Relaxed structures: P63/mmc RhTe(10-11) on Pna21 ZnCl2(010)

3 cells of RhTe(10-11) on 2 of ZnCl2(010), with [1-10-1] along [101]; the film is strained by +0.8% and −4.5% in the plane and +3.3% along its normal. The learned potential PET-MAD placed the film on the substrate, for up to three pairs of terminations. DFT then relaxed up to 6 Å on each side of the interface, with the rest of the substrate held and the rest of the film rigid, and the same atoms of each slab alone.

The interface (40 Cl, 24 Rh, 24 Te and 20 Zn atoms), relaxed in r2SCAN+rVV10:
108
Lattice="6.0558 6.3673 0 -6.0558 6.3673 0 0 0 43.2" pbc="T T F"
Cl 0.786 3.21 6.58
Cl 0.786 9.578 6.58
Cl -2.35 5.823 7.103
Cl 3.706 5.823 7.103
Zn -3.478 3.917 7.42
Zn 2.578 3.917 7.42
Cl -2.231 2.721 8.888
Cl -2.231 9.088 8.888
Cl -5.292 6.768 8.963
Cl 0.764 6.768 8.963
Zn -3.014 6.984 8.957
Zn 3.042 6.984 8.957
Cl -2.27 5.943 10.849
Cl 3.786 5.943 10.849
Cl 0.75 3.685 10.907
Zn 0.004 5.832 10.884
Cl 0.75 10.053 10.907
Zn 0.004 12.199 10.884
Zn -0.012 2.644 12.78
Cl -2.284 2.719 12.767
Cl -5.302 6.878 12.759
Cl 0.754 6.878 12.759
Zn -0.012 9.012 12.78
Cl -2.285 9.087 12.767
Cl 0.743 3.648 14.672
Zn -3.039 3.723 14.659
Zn 3.016 3.723 14.659
Cl -2.274 5.857 14.679
Cl 3.781 5.857 14.679
Cl 0.743 10.015 14.672
Cl -2.274 2.673 16.525
Cl -5.312 6.832 16.532
Cl 0.743 6.832 16.532
Zn -3.039 6.907 16.545
Zn 3.016 6.907 16.545
Cl -2.274 9.041 16.525
Cl 0.754 3.694 18.444
Zn -0.012 5.828 18.424
Cl -2.285 5.903 18.437
Cl 3.771 5.903 18.437
Cl 0.754 10.061 18.444
Zn -0.012 12.195 18.424
Cl -5.316 6.893 20.291
Cl 0.765 6.877 20.27
Zn -0.023 8.992 20.286
Cl -2.294 9.139 20.308
Zn 0.05 2.688 20.367
Cl -2.233 2.773 20.503
Cl 0.668 10.2 22.063
Zn 3.147 3.793 22.231
Zn -3.127 3.916 22.24
Cl 0.851 3.547 22.323
Cl 3.809 5.925 22.615
Cl -2.31 5.96 22.58
Cl 0.734 6.854 23.65
Cl -2.015 9.057 24.009
Cl 3.084 9.242 24.312
Zn -1.163 5.981 24.634
Zn 2.67 6.04 24.645
Cl -5.155 5.881 24.828
Rh 2.814 3.732 25.816
Rh 0.988 10.061 25.785
Rh -1.242 3.734 25.866
Te -1.188 1.391 26.978
Te -3.199 7.812 27.035
Te 0.86 7.829 27.001
Rh -1.166 6.14 27.199
Rh 2.837 6.093 27.176
Te 0.802 4.286 27.325
Rh -5.211 6.089 27.346
Te -1.134 10.641 27.272
Te -3.167 4.372 27.501
Rh -1.193 8.448 28.74
Rh 2.922 8.414 28.728
Rh 0.836 2.057 28.804
Te -5.228 6.061 29.975
Te -1.179 6.111 30.001
Te 2.873 6.062 29.976
Rh -3.193 4.338 30.312
Rh 0.834 4.347 30.34
Rh -1.169 10.689 30.358
Te -1.173 2.656 30.523
Te -3.202 9.027 30.521
Te 0.849 9.014 30.516
Rh -3.194 6.723 31.738
Rh 0.843 6.723 31.738
Rh 4.88 6.723 31.738
Te -3.2 4.436 33.079
Te 0.837 4.436 33.079
Te -1.182 10.803 33.079
Rh -1.175 2.662 33.333
Rh -3.194 9.029 33.333
Rh 0.843 9.029 33.333
Te 0.842 0.949 33.439
Te -1.177 7.317 33.439
Te 2.861 7.317 33.439
Rh -1.186 5.058 34.8
Rh 2.851 5.058 34.8
Rh 0.833 11.426 34.8
Rh 0.829 1.153 36.022
Rh -1.19 7.52 36.022
Rh 2.847 7.52 36.022
Te -1.192 2.778 36.116
Te -3.211 9.145 36.116
Te 0.826 9.145 36.116
Te -3.209 5.807 36.542
Te 0.828 5.807 36.542
Te 4.866 5.807 36.542

The strained slab of P63/mmc RhTe(10-11) alone (24 Rh and 24 Te atoms), relaxed in r2SCAN+rVV10:
48
Lattice="6.0558 6.3673 0 -6.0558 6.3673 0 0 0 24" pbc="T T F"
Rh -1.204 3.66 6.673
Rh 2.854 3.66 6.673
Rh 0.822 10.027 6.681
Te -1.197 1.342 7.652
Te -3.208 7.709 7.652
Te 0.825 7.708 7.654
Te -3.216 4.3 8.046
Te 0.825 4.292 8.027
Te -1.192 10.669 8.049
Rh -5.231 6.026 8.187
Rh -1.19 6.019 8.188
Rh 2.839 6.02 8.188
Rh 0.826 2.09 9.458
Rh -1.192 8.451 9.459
Rh 2.844 8.452 9.459
Te -5.229 6.111 10.769
Te -1.191 6.106 10.769
Te 2.844 6.107 10.77
Rh -3.211 4.358 11.088
Rh 0.826 4.355 11.095
Rh -1.193 10.725 11.086
Te -1.193 2.656 11.215
Te -3.211 9.024 11.215
Te 0.826 9.025 11.216
Rh -3.209 6.741 12.49
Rh 0.828 6.741 12.49
Rh 4.866 6.741 12.49
Te -3.215 4.454 13.831
Te 0.822 4.454 13.831
Te -1.196 10.821 13.831
Rh -1.19 2.68 14.085
Rh -3.208 9.047 14.085
Rh 0.829 9.047 14.085
Te 0.828 0.967 14.191
Te -1.191 7.335 14.191
Te 2.846 7.335 14.191
Rh -1.2 5.076 15.552
Rh 2.837 5.076 15.552
Rh 0.819 11.444 15.552
Rh 0.815 1.171 16.775
Rh -1.204 7.538 16.775
Rh 2.833 7.538 16.775
Te -1.207 2.796 16.869
Te -3.225 9.163 16.869
Te 0.812 9.163 16.869
Te -3.223 5.825 17.295
Te 0.814 5.825 17.295
Te 4.851 5.825 17.295

The interface (40 Cl, 24 Rh, 24 Te and 20 Zn atoms), relaxed in r2SCAN+rVV10:
108
Lattice="6.0558 6.3673 0 -6.0558 6.3673 0 0 0 43.2" pbc="T T F"
Cl -2.131 2.832 6.72
Cl -2.131 9.199 6.72
Cl -5.19 6.831 6.96
Cl 0.866 6.831 6.96
Zn -3.108 7.508 7.488
Zn 2.947 7.508 7.488
Zn 0.008 5.844 8.822
Cl -2.261 5.902 8.827
Cl 3.794 5.902 8.827
Zn 0.008 12.212 8.822
Cl 0.779 3.71 8.918
Cl 0.779 10.078 8.918
Cl -5.291 6.892 10.71
Cl 0.765 6.892 10.71
Cl -2.277 2.723 10.769
Zn 0.001 2.659 10.773
Zn 0.001 9.026 10.773
Cl -2.277 9.091 10.769
Cl 0.743 3.648 12.677
Zn -3.039 3.723 12.664
Zn 3.016 3.723 12.664
Cl -2.274 5.857 12.684
Cl 3.781 5.857 12.684
Cl 0.743 10.015 12.677
Cl -2.274 2.673 14.53
Cl -5.312 6.832 14.537
Cl 0.743 6.832 14.537
Cl -2.274 9.041 14.53
Zn -3.039 6.907 14.551
Zn 3.016 6.907 14.551
Cl 0.754 3.694 16.45
Zn -0.012 5.828 16.429
Cl -2.285 5.903 16.443
Cl 3.771 5.903 16.443
Cl 0.754 10.061 16.45
Zn -0.012 12.195 16.429
Zn -0.012 2.644 18.316
Cl -2.284 2.719 18.302
Cl -5.302 6.878 18.295
Cl 0.754 6.878 18.295
Zn -0.012 9.012 18.316
Cl -2.285 9.087 18.302
Cl -2.344 5.75 20.014
Cl 0.718 3.616 20.236
Zn 2.981 3.766 20.157
Cl 0.733 9.963 20.238
Zn -3.049 3.593 20.252
Cl 3.729 5.881 20.388
Zn -3.112 6.879 21.779
Cl -2.192 8.916 21.849
Cl -2.35 2.611 22.169
Cl -5.279 6.734 22.431
Zn 3.001 6.789 22.352
Cl 0.751 6.656 22.462
Cl -2.281 5.753 23.619
Cl 1.68 3.365 24.208
Cl 3.971 6.133 24.282
Cl -0.212 9.583 24.26
Zn -4.636 6.309 24.584
Zn -0.085 6.403 24.577
Rh -0.149 4.007 25.64
Rh 3.74 4.004 25.584
Rh 1.574 10.345 25.66
Te -0.333 1.701 26.818
Te 1.751 8.04 26.82
Te -2.338 8.1 26.814
Rh -4.385 6.387 27.045
Rh -0.287 6.392 27.049
Te -2.317 4.531 27.076
Te 1.738 4.617 27.284
Rh 3.738 6.31 27.308
Te -0.331 10.97 27.288
Rh 1.686 2.343 28.558
Rh -0.286 8.701 28.565
Rh 3.726 8.714 28.644
Te -4.34 6.326 29.835
Te -0.319 6.323 29.838
Te 3.727 6.375 29.9
Rh 1.732 4.574 30.221
Rh -0.34 10.941 30.218
Rh -2.331 4.564 30.282
Te -2.329 9.248 30.349
Te -0.303 2.904 30.363
Te 1.698 9.273 30.364
Rh -0.31 0.614 31.602
Rh -2.329 6.981 31.602
Rh 1.708 6.981 31.602
Te -2.335 4.694 32.943
Te 1.702 4.694 32.943
Te -0.316 11.061 32.943
Rh -0.31 2.92 33.197
Rh -2.328 9.287 33.197
Rh 1.709 9.287 33.197
Te -4.348 7.575 33.303
Te -0.311 7.575 33.303
Te 3.726 7.575 33.303
Rh -4.357 5.316 34.664
Rh -0.32 5.316 34.664
Rh 3.717 5.316 34.664
Rh -4.361 7.778 35.887
Rh -0.324 7.778 35.887
Rh 3.713 7.778 35.887
Te -0.327 3.036 35.98
Te -2.345 9.403 35.98
Te 1.692 9.403 35.98
Te -2.343 6.065 36.407
Te 1.694 6.065 36.407
Te 5.731 6.065 36.407

The interface (40 Cl, 24 Rh, 24 Te and 20 Zn atoms), relaxed in r2SCAN+rVV10:
108
Lattice="6.0558 6.3673 0 -6.0558 6.3673 0 0 0 44.8" pbc="T T F"
Cl 0.786 3.21 7.134
Cl 0.786 9.578 7.134
Cl -2.35 5.823 7.657
Cl 3.706 5.823 7.657
Zn -3.478 3.917 7.974
Zn 2.578 3.917 7.974
Cl -2.231 2.721 9.442
Cl -2.231 9.088 9.442
Cl -5.292 6.768 9.517
Cl 0.764 6.768 9.517
Zn -3.014 6.984 9.511
Zn 3.042 6.984 9.511
Zn 0.004 5.832 11.437
Cl -2.27 5.943 11.402
Cl 3.786 5.943 11.402
Zn 0.004 12.199 11.437
Cl 0.75 3.685 11.46
Cl 0.75 10.053 11.46
Zn -0.012 2.644 13.333
Cl -2.284 2.719 13.32
Cl -5.302 6.878 13.313
Cl 0.754 6.878 13.313
Zn -0.012 9.012 13.333
Cl -2.285 9.087 13.32
Cl 0.743 3.648 15.226
Zn -3.039 3.723 15.212
Zn 3.016 3.723 15.212
Cl -2.274 5.857 15.233
Cl 3.781 5.857 15.233
Cl 0.743 10.015 15.226
Cl -2.274 2.673 17.078
Cl -5.312 6.832 17.085
Cl 0.743 6.832 17.085
Zn -3.039 6.907 17.099
Zn 3.016 6.907 17.099
Cl -2.274 9.041 17.078
Cl 0.754 3.694 18.998
Zn -0.012 5.828 18.978
Cl -2.285 5.903 18.991
Cl 3.771 5.903 18.991
Cl 0.754 10.061 18.998
Zn -0.012 12.195 18.978
Cl -2.302 9.017 20.724
Cl -2.323 2.797 20.836
Cl -5.324 6.901 20.849
Zn -0.055 2.662 20.861
Cl 0.729 6.864 20.863
Zn -0.033 8.999 20.853
Zn 2.97 3.64 22.597
Cl 3.866 5.738 22.601
Zn -3.112 3.733 22.749
Cl 0.714 3.721 22.718
Cl 0.687 9.981 22.773
Cl -2.426 5.841 23.142
Cl -2.315 8.941 24.424
Cl -2.158 2.585 24.476
Zn 3.367 6.705 24.555
Cl 0.388 0.579 24.842
Cl 1.148 6.881 24.917
Zn -3.298 6.878 25.031
Te 3.61 5.099 26.931
Te -0.549 5.008 27.045
Te -4.398 4.921 27.066
Rh -0.349 0.449 27.395
Rh 1.508 6.824 27.431
Rh -2.518 6.794 27.482
Te -0.524 8.427 27.626
Te 1.598 2.106 27.657
Te 3.614 8.39 27.705
Rh -2.459 4.357 28.832
Rh 1.519 4.441 28.814
Rh -0.475 10.785 28.786
Te 5.603 6.71 30.044
Te 1.552 6.732 30.064
Te -2.48 6.666 30.173
Rh 1.574 2.054 30.311
Rh -0.483 8.418 30.3
Rh 3.595 8.396 30.339
Te 3.571 3.837 30.535
Te -0.43 3.826 30.563
Te 1.533 10.185 30.557
Rh -4.51 6.108 31.825
Rh -0.464 6.11 31.837
Rh 3.559 6.104 31.846
Te 1.555 2.05 33.139
Te -0.464 8.418 33.139
Te 3.574 8.418 33.139
Rh -0.459 3.77 33.376
Rh 3.578 3.77 33.376
Rh 1.56 10.138 33.376
Te -2.48 5.514 33.58
Te 1.557 5.514 33.58
Te -0.461 11.881 33.58
Rh -0.472 1.443 34.904
Rh -2.491 7.811 34.904
Rh 1.546 7.811 34.904
Te -0.464 3.722 36.236
Rh -2.475 5.454 36.236
Rh 1.562 5.454 36.236
Te -2.482 10.089 36.236
Te 1.555 10.089 36.236
Rh -0.457 11.821 36.236
Te -4.495 7.096 36.75
Te -0.458 7.096 36.75
Te 3.579 7.096 36.75
Rh -2.485 3.082 37.623
Rh 1.552 3.082 37.623
Rh -0.466 9.449 37.623

The strained slab of P63/mmc RhTe(10-11) alone (24 Rh and 24 Te atoms), relaxed in r2SCAN+rVV10:
48
Lattice="6.0558 6.3673 0 -6.0558 6.3673 0 0 0 24" pbc="T T F"
Te -4.512 5.212 6.748
Te -0.475 5.212 6.748
Te 3.561 5.212 6.748
Te 1.544 2.193 6.953
Te -0.475 8.56 6.952
Te 3.562 8.56 6.954
Rh -0.474 0.557 7.338
Rh -2.493 6.925 7.338
Rh 1.544 6.925 7.338
Rh -2.496 4.407 8.448
Rh 1.542 4.407 8.448
Rh -0.477 10.774 8.448
Rh 1.544 1.929 9.672
Rh -0.475 8.296 9.67
Rh 3.562 8.296 9.673
Te -2.494 6.611 9.849
Te 1.544 6.611 9.849
Te 5.581 6.612 9.849
Te -0.475 3.741 10.174
Te -2.493 10.108 10.174
Te 1.543 10.108 10.174
Rh -4.513 6.118 11.524
Rh -0.476 6.118 11.524
Rh 3.561 6.118 11.524
Te 1.543 2.023 12.799
Te -0.476 8.391 12.799
Te 3.561 8.391 12.799
Rh -0.471 3.744 13.036
Rh -2.49 10.111 13.036
Rh 1.548 10.111 13.036
Te -2.492 5.487 13.24
Te 1.545 5.487 13.24
Te -0.474 11.854 13.24
Rh -0.484 1.417 14.565
Rh -2.503 7.784 14.565
Rh 1.534 7.784 14.565
Te -0.476 3.695 15.896
Rh -2.488 5.427 15.896
Rh 1.549 5.427 15.896
Te -2.495 10.062 15.896
Te 1.543 10.062 15.896
Rh -0.469 11.795 15.896
Te -4.507 7.069 16.41
Te -0.47 7.069 16.41
Te 3.567 7.069 16.41
Rh -2.497 3.055 17.283
Rh 1.54 3.055 17.283
Rh -0.479 9.423 17.283
